Relaxed crystal structures

GeTe (P63mc), relaxed in r2SCAN+rVV10:
{"group": "P6_3mc", "cell": {"a": 3.902, "c": 11.326}, "sites": [["Ge", "2b", "1/3", "2/3", 0], ["Te", "2b", "1/3", "2/3", 0.3629]]}

PbTe (P63/mmc), relaxed in r2SCAN+rVV10:
{"group": "P6_3/mmc", "cell": {"a": 5.473, "c": 6.532}, "sites": [["Pb", "2c", "1/3", "2/3", 0.25], ["Te", "2d", "1/3", "2/3", 0.75]]}

SrTe (P63/mmc), relaxed in r2SCAN+rVV10:
{"group": "P6_3/mmc", "cell": {"a": 5.647, "c": 6.621}, "sites": [["Sr", "2c", "1/3", "2/3", 0.25], ["Te", "2d", "1/3", "2/3", 0.75]]}

HgTe (P63mc), relaxed in r2SCAN+rVV10:
{"group": "P6_3mc", "cell": {"a": 4.608, "c": 7.575}, "sites": [["Hg", "2b", "1/3", "2/3", 0], ["Te", "2b", "1/3", "2/3", 0.374]]}

SnTe (P63mc), relaxed in r2SCAN+rVV10:
{"group": "P6_3mc", "cell": {"a": 5.374, "c": 6.42}, "sites": [["Sn", "2b", "1/3", "2/3", 0], ["Te", "2b", "1/3", "2/3", 0.4755]]}
